Relaxed point defects in CaSi2O5 (P-1)

Each is one defect in a periodic cell, named by the atoms that it adds and removes. Nearby atoms may have rearranged, and its site needn't be the most stable one. Unless it was free, the lattice is the bulk crystal's, which may come from another functional.

One interstitial Br atom (BrCa16O80Si32, charge -1), loosely relaxed in r2SCAN:
129
Lattice="-6.0627 -4.6685 7.0277 6.9773 -4.6666 7.0018 -4.7489 9.7587 7.0388" pbc="T T T"
O 0.296 -0.531 1.667
O -1.684 0.961 2.567
O -1.915 3.332 2.83
Si -0.676 -0.256 2.961
O -1.421 -1.694 3.247
O 0.154 0.1 4.279
Ca -1.283 2.258 4.814
O -3.049 3.891 4.888
O -2.553 -2.864 5.227
O 3.935 -2.875 5.191
Si -3.89 0.168 5.381
Ca -0.256 -1.852 5.461
O -1.238 4.41 6.007
O -2.354 0.298 6.074
O -4.478 -1.352 6.26
O 2.055 -1.334 6.275
O -3.734 5.818 6.359
Si -3.583 -2.699 6.484
Si 2.963 -2.68 6.486
O -4.819 0.981 6.495
O 1.732 1.028 6.469
Si -2.743 4.455 6.548
O -4.258 8.123 6.543
O -4.41 -4.034 6.858
O 2.075 -3.97 6.89
Si -5.354 2.549 7.038
O -0.544 1.8 7.135
O -3.671 3.168 7.114
O -0.323 -3.166 7.374
Si -1.512 0.556 7.455
O -0.662 -0.835 7.632
O 3.892 -2.436 7.809
O -2.775 -2.381 7.878
O -2.168 4.911 8.149
Ca 1.538 -0.143 8.28
Ca -4.728 -0.358 8.449
Si -1.224 -2.324 8.519
Si 5.424 -2.281 8.508
Ca -4.006 6.787 8.489
Si -0.533 4.892 8.564
O 0.728 -5.186 8.68
O -5.19 1.936 8.725
O 1.45 2.067 8.714
O -2.48 0.721 8.764
Ca 3.056 -4.33 9.12
Ca -3.741 -4.194 9.253
Ca -3.113 3.035 9.324
O -1.393 -3.808 9.517
Br 1.167 -2.437 9.557
O -7.166 3.444 9.615
O -0.694 3.42 9.572
O -5.125 -2.229 9.75
O -4.549 4.942 9.792
Si -0.312 -4.967 9.936
O -1.529 -1.397 9.904
Si 0.373 2.252 9.941
Si -6.173 2.204 10.011
O -7.271 5.821 9.996
O -0.688 5.817 9.985
O 2.692 -0.372 10.128
O -0.311 0.774 10.148
O -0.954 -6.44 10.211
Si 4.39 0.221 10.318
O -6.947 0.816 10.382
Si -1.962 0.194 10.481
Si -1.287 7.368 10.508
O -3.615 -0.396 10.785
O -2.947 6.737 10.773
O 3.368 -5.473 11.04
O -3.138 -5.476 11.058
Si -4.28 -1.867 11.063
O -2.452 1.752 11.107
Si -3.671 5.303 11.079
O 0.428 -4.601 11.309
O 3.235 -3.12 11.304
Si 2.624 -1.59 11.265
O -5.311 2.628 11.292
O 1.104 2.631 11.312
O -3.236 -3.081 11.383
O -2.615 4.119 11.468
Ca -0.815 -2.621 11.743
Ca -6.722 4.516 11.802
Ca -0.217 4.531 11.77
O -1.412 -0.325 12.209
O 1.394 -1.51 12.342
O -4.668 5.529 12.344
Si -3.415 -4.511 12.408
O -5.219 -1.63 12.37
Ca 0.211 -6.539 12.48
Si -9.326 2.617 12.503
Si -2.751 2.67 12.486
Ca -5.492 0.729 12.583
Ca 0.883 0.759 12.591
O -1.867 -4.43 13.087
O -7.786 2.789 13.161
O -1.201 2.754 13.17
O -3.271 1.186 13.367
Si -2.345 -0.146 13.543
O -3.725 3.485 13.571
O -3.207 -1.446 13.936
O -0.1 -2.794 13.983
Si -4.925 -2.08 14.049
Si -4.367 5.044 14.025
Si 2.181 5.04 14.024
O -6.03 4.326 14.117
O 0.453 4.401 14.185
Si -0.96 -4.092 14.408
O 0.331 -7.785 14.465
O 1.009 -0.575 14.538
Si -6.909 3.035 14.514
Si -0.34 3.037 14.537
O -5.437 -0.555 14.647
O -0.068 -5.445 14.65
O -5.987 1.724 14.736
O 0.62 1.746 14.767
O -1.463 0.159 14.881
Ca -3.745 2.191 15.546
Si 0.056 0.23 15.632
O -1.897 -3.809 15.695
O -7.859 3.231 15.829
O -1.341 3.164 15.824
Ca -2.568 -1.581 16.274
O -3.902 0.275 16.765
Si -0.828 2.711 17.563
O -2.477 2.098 17.892
O -2.176 -2.954 18.088
Si -3.164 0.631 18.128
O -2.144 -0.577 18.505
O -4.225 0.845 19.36

One interstitial Br atom (BrCa16O80Si32, charge +1), loosely relaxed in r2SCAN:
129
Lattice="-6.0627 -4.6685 7.0277 6.9773 -4.6666 7.0018 -4.7489 9.7587 7.0388" pbc="T T T"
O 0.302 -0.538 1.643
O -1.713 0.927 2.541
Si -0.688 -0.292 2.921
O -1.726 3.301 2.929
O -1.423 -1.709 3.246
O 0.148 0.093 4.236
Ca -1.257 1.966 4.781
O -2.584 -2.876 5.19
O 4.021 -2.845 5.197
O -1.704 4.394 5.288
Si -3.864 0.086 5.48
Ca -0.279 -1.768 5.559
O -2.319 0.179 6.121
O 2.085 -1.366 6.234
O -4.466 -1.384 6.32
O -3.711 5.85 6.306
Si -3.582 -2.748 6.473
Si 3.033 -2.678 6.477
O 1.635 0.939 6.517
Si -2.752 4.546 6.535
O -4.229 8.125 6.511
O -4.772 0.949 6.587
O -4.434 -4.061 6.836
O 2.176 -3.963 6.921
O -3.6 3.218 6.908
Si 0.448 -4.617 7.047
Si 1.071 2.517 7.011
Si -5.334 2.53 7.06
O -0.651 1.84 7.171
O -0.131 -3.051 7.533
Si -1.566 0.558 7.527
O -0.736 -0.819 7.715
O -2.713 -2.547 7.825
O 3.9 -2.3 7.846
O -1.965 4.91 7.927
Ca 2.4 -0.306 8.26
Si -1.247 -2.268 8.539
Si 5.475 -2.289 8.539
Ca -4.811 -0.317 8.533
Ca -4.033 6.874 8.507
Si -0.403 4.973 8.572
O 0.809 -5.076 8.745
O 1.438 2.018 8.693
O -5.037 2.081 8.741
O -2.62 0.772 8.773
Ca 2.931 -4.196 9.222
Ca -3.715 -4.184 9.25
Ca -3.006 3.142 9.271
O -1.252 -3.639 9.638
O -7.101 3.474 9.606
O -0.614 3.528 9.589
O -5.068 -2.282 9.716
O 1.769 -2.192 9.809
O -4.429 4.999 9.792
O -1.866 -1.346 9.893
Si 0.407 2.326 9.914
Si -0.224 -4.862 9.996
Br 0.595 -0.585 10.034
Si -6.032 2.315 10.018
O -7.284 5.835 9.96
O -0.664 5.879 9.966
O -0.569 0.952 10.124
O -0.889 -6.344 10.221
O -6.651 0.819 10.288
Si -2.25 0.244 10.517
Si -8.259 0.219 10.605
O -2.879 6.808 10.799
O 3.216 -0.449 10.948
O -3.838 -0.322 10.897
O 3.338 -5.473 11.069
O -3.049 -5.41 11.079
Si -4.342 -1.887 11.083
O -2.621 1.817 11.105
Si -3.618 5.387 11.12
Si 2.509 -1.864 11.24
O 1.158 2.56 11.291
O 0.51 -4.476 11.366
O -5.295 2.72 11.376
O -3.266 -3.054 11.469
O 3.411 -3.146 11.496
O -2.587 4.178 11.503
Ca -0.906 -2.574 11.808
Ca -6.685 4.593 11.809
Ca -0.217 4.553 11.792
O -1.536 -0.275 12.171
Si -3.438 -4.503 12.429
O -5.335 -1.704 12.365
O 1.374 -1.67 12.394
O -4.621 5.633 12.391
Ca 0.274 -6.522 12.476
Ca -5.529 0.715 12.543
Si -9.233 2.698 12.489
Si -2.8 2.731 12.516
Ca 1.011 0.742 12.648
O -1.229 2.763 13.158
O -7.725 2.853 13.212
O -1.937 -4.374 13.261
O -3.324 1.228 13.407
Si -2.418 -0.124 13.55
O -3.721 3.561 13.624
O -3.269 -1.45 13.922
Si 2.185 5.04 13.989
O -0.068 -2.787 14.095
O 0.482 4.391 14.129
O -5.985 4.446 14.199
O 0.316 -7.794 14.45
Si -0.895 -4.095 14.502
O -5.548 -0.568 14.51
O 1.073 -0.552 14.536
Si -0.358 3.066 14.517
Si -6.829 3.118 14.551
O -0.025 -5.457 14.673
O -5.905 1.78 14.733
O 0.597 1.759 14.743
O -1.46 0.106 14.852
Si 0.051 0.248 15.6
Ca -3.677 2.282 15.586
O -1.331 3.24 15.819
O -1.777 -3.893 15.869
O -7.804 3.27 15.853
Ca -2.509 -1.617 16.281
O -3.942 0.249 16.716
Si -0.84 2.728 17.536
Si -7.293 2.765 17.547
O -2.512 2.108 17.817
O -1.877 -2.881 18.124
Si -3.188 0.639 18.075
O -2.131 -0.537 18.465
O -4.224 0.851 19.323

One interstitial Br atom (BrCa16O80Si32, charge +3), loosely relaxed in r2SCAN:
129
Lattice="-6.0627 -4.6685 7.0277 6.9773 -4.6666 7.0018 -4.7489 9.7587 7.0388" pbc="T T T"
O 0.363 -0.428 1.702
O -1.712 0.979 2.574
O -1.875 3.343 2.931
Si -0.662 -0.206 2.956
O -1.34 -1.675 3.211
Si -3 -2.303 3.496
Si 3.465 -2.342 3.517
O 0.113 0.184 4.308
Ca -1.35 2.032 4.767
O -2.49 -2.805 5.223
O 3.994 -2.839 5.21
O -2.022 4.318 5.191
Ca -0.151 -1.841 5.436
Si -3.884 0.174 5.422
O -2.374 0.295 6.192
O 2.074 -1.353 6.306
O -4.435 -1.344 6.267
O -3.8 5.893 6.357
Si 3.014 -2.682 6.507
Si -3.47 -2.639 6.518
O -4.894 0.974 6.491
O 1.692 0.996 6.532
Si -2.931 4.536 6.529
O -4.122 8.218 6.599
O -4.304 -3.962 6.914
O 2.156 -4.001 6.867
O -3.76 3.222 6.914
Si 0.44 -4.652 7.024
Si -6.02 -4.626 7.043
O -0.59 1.889 7.128
O -0.124 -3.1 7.411
Si -1.41 0.54 7.482
O -0.485 -0.785 7.67
O -1.9 4.807 7.788
O 3.893 -2.359 7.851
O -2.621 -2.29 7.897
Ca -4.775 -0.393 8.327
Si -1.04 -2.312 8.517
Ca 1.805 -0.332 8.469
Si 5.426 -2.261 8.56
O -5.136 2.058 8.634
Si -0.406 4.937 8.642
Ca -4.111 6.954 8.582
O 0.785 -5.122 8.707
O 1.462 2.061 8.709
O -2.294 0.661 8.886
Ca -2.947 3.099 9.119
Ca -3.616 -4.178 9.226
Ca 2.876 -4.15 9.219
O -1.279 -3.743 9.531
O -0.605 3.482 9.627
O -7.155 3.558 9.637
O 1.471 -2.286 9.66
O -5.085 -2.189 9.741
O -4.298 4.902 9.71
Si -6.202 2.312 9.826
O -1.119 -1.425 9.945
Si -0.245 -4.933 9.957
Si 0.514 2.355 9.996
O -0.8 5.831 9.991
O -7.17 5.893 9.975
O -0.94 -6.396 10.214
O -6.822 0.896 10.333
O -0.227 0.935 10.36
Si -1.627 0.039 10.462
Si 4.486 0.198 10.495
O 2.851 -0.394 10.748
O -3.29 -0.674 10.794
O -2.94 6.78 10.878
Si 2.201 -1.88 11.019
Br -4.327 0.925 10.962
O -3.13 -5.456 11.092
O 3.434 -5.41 11.058
Si -4.325 -2.017 11.115
O -2.713 1.696 11.096
Si -3.592 5.298 11.093
O -5.215 2.627 11.173
O 0.524 -4.548 11.307
O 1.305 2.723 11.329
O 3.266 -3.045 11.432
O -3.236 -3.136 11.45
O -2.575 4.061 11.516
Ca -0.842 -2.728 11.823
Ca -0.11 4.625 11.825
Ca -6.781 4.665 11.867
O -1.373 -0.256 12.227
O -5.28 -1.563 12.346
O 1.193 -1.634 12.294
O -4.643 5.484 12.331
Ca 0.214 -6.47 12.531
Si -3.43 -4.559 12.485
Ca 0.968 0.757 12.543
Si -9.285 2.713 12.506
Si -2.709 2.809 12.685
Ca -6.209 0.73 12.843
O -1.889 -4.457 13.177
O -7.688 2.726 13.182
O -1.136 2.812 13.157
O -3.215 1.278 13.393
Si -2.34 -0.104 13.564
O -3.763 3.53 13.657
O -3.225 -1.408 13.902
Si 1.512 -2.116 13.966
O -0.191 -2.781 14.136
Si -4.932 -2.108 14.055
O -6.036 4.42 14.177
O 0.56 4.445 14.158
O 0.372 -7.72 14.512
Si -1.022 -4.115 14.519
O 0.958 -0.541 14.486
Si -0.275 3.132 14.548
O -5.488 -0.537 14.57
Si -6.873 3.11 14.59
O -0.066 -5.417 14.741
O 0.63 1.789 14.725
O -5.926 1.791 14.835
O -1.501 0.207 14.925
Si 0.044 0.331 15.576
Ca -3.646 2.256 15.638
O -1.97 -3.916 15.836
O -1.282 3.276 15.818
O -7.877 3.246 15.86
Ca -2.562 -1.571 16.294
O -3.985 0.313 16.816
O -2.412 2.124 17.804
O -2.03 -2.89 18.126
Si -3.139 0.697 18.127
O -2.107 -0.516 18.497
O -4.127 0.944 19.401

One interstitial Br atom (BrCa16O80Si32, atomic moments summing to 0.9 μB), relaxed in r2SCAN:
129
Lattice="-6.0627 -4.6685 7.0277 6.9773 -4.6666 7.0018 -4.7489 9.7587 7.0388" pbc="T T T"
O 0.305 -0.53 1.659
O -1.682 0.958 2.553
O -1.873 3.341 2.834
Si -0.686 -0.277 2.937
O -1.428 -1.71 3.221
O 0.119 0.097 4.268
Ca -1.247 2.085 4.736
O -2.933 3.942 4.908
O -2.567 -2.869 5.206
O 3.932 -2.852 5.197
Si -3.889 0.148 5.387
Ca -0.256 -1.855 5.465
O -2.353 0.245 6.088
O -1.257 4.241 6.057
O -4.487 -1.364 6.247
O 2.053 -1.321 6.286
O -3.74 5.816 6.369
Si -3.583 -2.705 6.475
Si 2.962 -2.664 6.495
O -4.817 0.976 6.489
O 1.728 1.027 6.473
O -4.252 8.123 6.538
Si -2.812 4.453 6.619
O -4.405 -4.041 6.853
O 2.08 -3.962 6.885
Si -5.369 2.534 7.04
O -0.552 1.773 7.106
O -3.683 3.154 7.133
O -0.317 -3.163 7.38
Si -1.513 0.536 7.463
O -0.644 -0.837 7.652
O 3.897 -2.418 7.815
O -2.771 -2.372 7.863
O -2.163 4.921 8.136
Ca 1.555 -0.14 8.314
Ca -4.707 -0.377 8.433
Si -1.221 -2.321 8.519
Si 5.433 -2.274 8.498
Ca -4.04 6.819 8.508
Si -0.547 4.919 8.615
O 0.729 -5.178 8.68
O -5.211 1.908 8.724
O 1.421 2.107 8.694
O -2.477 0.726 8.771
Ca 3.054 -4.326 9.101
Ca -3.729 -4.187 9.24
Ca -3.135 3.022 9.356
O -1.385 -3.795 9.521
Br 1.173 -2.438 9.58
O -7.166 3.433 9.623
O -0.681 3.452 9.589
O -5.103 -2.244 9.739
O -4.526 4.944 9.786
Si -0.308 -4.96 9.938
O -1.533 -1.39 9.905
Si -6.164 2.207 10.02
Si 0.373 2.269 9.952
O -7.277 5.812 9.987
O -0.716 5.834 10.007
O -0.965 -6.429 10.204
O 2.758 -0.372 10.171
O -0.305 0.787 10.156
Si 4.435 0.243 10.309
Si -1.961 0.197 10.485
O -6.925 0.824 10.471
Si -1.297 7.391 10.522
O -3.622 -0.384 10.797
O -2.959 6.758 10.788
O 3.359 -5.47 11.028
O -3.149 -5.461 11.059
Si -4.271 -1.866 11.053
O -2.444 1.755 11.113
Si -3.669 5.315 11.084
O 0.431 -4.6 11.313
O 3.31 -3.105 11.341
Si 2.695 -1.591 11.292
O -5.27 2.638 11.278
O 1.121 2.639 11.314
O -3.229 -3.072 11.399
O -2.614 4.126 11.471
Ca -0.808 -2.622 11.723
Ca -6.73 4.526 11.804
Ca -0.228 4.543 11.802
O -1.422 -0.331 12.216
O -5.246 -1.641 12.34
O -4.673 5.528 12.344
Si -3.41 -4.509 12.416
O 1.459 -1.485 12.353
Ca 0.207 -6.538 12.471
Ca -5.468 0.748 12.549
Si -9.327 2.628 12.493
Si -2.749 2.681 12.49
Ca 0.854 0.761 12.586
O -1.868 -4.428 13.095
O -7.778 2.762 13.152
O -1.2 2.753 13.168
O -3.283 1.196 13.363
Si -2.364 -0.142 13.542
O -3.723 3.493 13.576
O -3.276 -1.405 13.941
O -0.095 -2.786 13.956
Si -4.962 -2.105 14.016
Si 2.189 5.045 14.014
Si -4.366 5.052 14.027
O -6.033 4.322 14.118
O 0.457 4.399 14.189
Si -0.939 -4.091 14.393
O 0.335 -7.783 14.459
O -5.595 -0.564 14.543
O 1.006 -0.585 14.543
Si -6.915 3.038 14.518
Si -0.339 3.034 14.535
O -0.05 -5.439 14.647
O -5.995 1.717 14.751
O 0.611 1.736 14.759
O -1.476 0.14 14.883
Si 0.045 0.222 15.627
Ca -3.723 2.219 15.555
O -1.846 -3.79 15.703
O -7.87 3.231 15.828
O -1.347 3.163 15.815
Ca -2.575 -1.58 16.266
O -3.957 0.269 16.745
Si -0.841 2.704 17.549
O -2.498 2.09 17.85
O -2.173 -2.946 18.087
Si -3.192 0.629 18.103
O -2.161 -0.572 18.484
O -4.23 0.846 19.352

One interstitial Br atom (BrCa16O80Si32, charge +2, atomic moments summing to 0.9 μB), loosely relaxed in r2SCAN:
129
Lattice="-6.0627 -4.6685 7.0277 6.9773 -4.6666 7.0018 -4.7489 9.7587 7.0388" pbc="T T T"
O 0.374 -0.425 1.717
O -1.708 0.973 2.583
O -1.921 3.327 2.935
Si -0.654 -0.207 2.97
O -1.332 -1.676 3.224
Si -2.996 -2.304 3.506
O 0.108 0.18 4.327
Ca -1.339 2.042 4.77
O -2.496 -2.814 5.23
O 3.981 -2.842 5.205
O -2.048 4.319 5.192
Si -3.886 0.176 5.437
Ca -0.154 -1.847 5.454
O -2.377 0.309 6.201
O 2.071 -1.353 6.315
O -4.433 -1.341 6.286
O -3.805 5.887 6.382
Si 3.007 -2.683 6.506
Si -3.472 -2.642 6.527
O -4.904 0.972 6.506
O 1.71 0.994 6.543
Si -2.94 4.524 6.547
O -4.139 8.221 6.604
O -4.31 -3.963 6.923
O 2.156 -4.005 6.866
O -3.77 3.214 6.943
Si -6.022 -4.617 7.055
O -0.571 1.879 7.131
O -0.122 -3.117 7.422
Si -1.411 0.546 7.495
O -0.496 -0.793 7.658
O 3.895 -2.388 7.847
O -1.904 4.793 7.798
O -2.616 -2.309 7.899
Ca -4.793 -0.365 8.363
Si -1.037 -2.305 8.531
Ca 1.745 -0.31 8.497
Si 5.415 -2.261 8.567
Si -0.405 4.929 8.634
Ca -4.109 6.953 8.582
O 0.787 -5.165 8.684
O -5.186 2.069 8.651
O 1.489 2.097 8.701
O -2.292 0.684 8.885
Ca -3.617 -4.158 9.242
Ca 2.867 -4.159 9.231
Ca -2.949 3.046 9.186
O -1.265 -3.745 9.543
O -0.586 3.475 9.615
O -7.205 3.565 9.593
O 1.462 -2.293 9.671
O -4.326 4.902 9.7
O -5.057 -2.17 9.756
Si -6.28 2.3 9.829
Si -0.23 -4.945 9.945
O -1.165 -1.401 9.948
Si 0.526 2.342 9.987
O -0.792 5.832 9.982
O -7.17 5.895 9.982
O -0.948 -6.388 10.232
O -6.977 0.898 10.229
O -0.097 0.841 10.271
Si -1.614 0.116 10.505
Si 4.449 0.208 10.472
Si -1.287 7.418 10.547
O -3.286 -0.615 10.847
O 2.828 -0.397 10.755
O -2.943 6.775 10.848
Si 2.196 -1.888 11.03
Br -4.377 0.938 10.992
O -3.15 -5.458 11.089
O 3.443 -5.41 11.076
Si -4.292 -1.967 11.126
O -2.257 1.738 11.123
Si -3.604 5.295 11.076
O -5.418 2.62 11.215
O 0.558 -4.559 11.285
O 1.274 2.725 11.342
O 3.266 -3.047 11.442
O -3.236 -3.127 11.455
O -2.582 4.067 11.462
Ca -0.841 -2.717 11.802
Ca -6.76 4.631 11.843
Ca -0.11 4.624 11.814
O 1.194 -1.646 12.305
O -1.29 -0.298 12.258
O -4.64 5.499 12.323
O -5.278 -1.586 12.358
Ca 0.204 -6.455 12.541
Si -3.431 -4.557 12.483
Ca 0.982 0.748 12.536
Si -9.304 2.716 12.512
Si -2.649 2.751 12.596
Ca -6.216 0.732 12.801
O -1.875 -4.476 13.148
O -7.713 2.722 13.19
O -1.112 2.876 13.178
O -3.16 1.264 13.366
Si -2.306 -0.113 13.546
O -3.717 3.508 13.59
O -3.203 -1.407 13.893
Si -4.917 -2.101 14.049
Si 1.498 -2.115 13.983
Si -4.292 5.077 14.036
O -0.221 -2.785 14.141
O -6.017 4.396 14.15
O 0.577 4.467 14.184
O 0.381 -7.707 14.527
Si -1.055 -4.119 14.52
O 0.944 -0.534 14.476
O -5.483 -0.528 14.554
Si -6.87 3.103 14.578
Si -0.26 3.15 14.561
O 0.636 1.799 14.732
O -0.09 -5.414 14.753
O -5.925 1.786 14.822
O -1.509 0.236 14.93
Si 0.037 0.336 15.577
Ca -3.6 2.224 15.563
O -2.063 -3.943 15.796
O -1.265 3.289 15.834
O -7.865 3.257 15.853
Ca -2.563 -1.553 16.281
O -3.981 0.32 16.817
O -2.411 2.13 17.801
O -2.103 -2.883 18.127
Si -3.14 0.707 18.129
O -2.11 -0.505 18.509
O -4.129 0.958 19.406
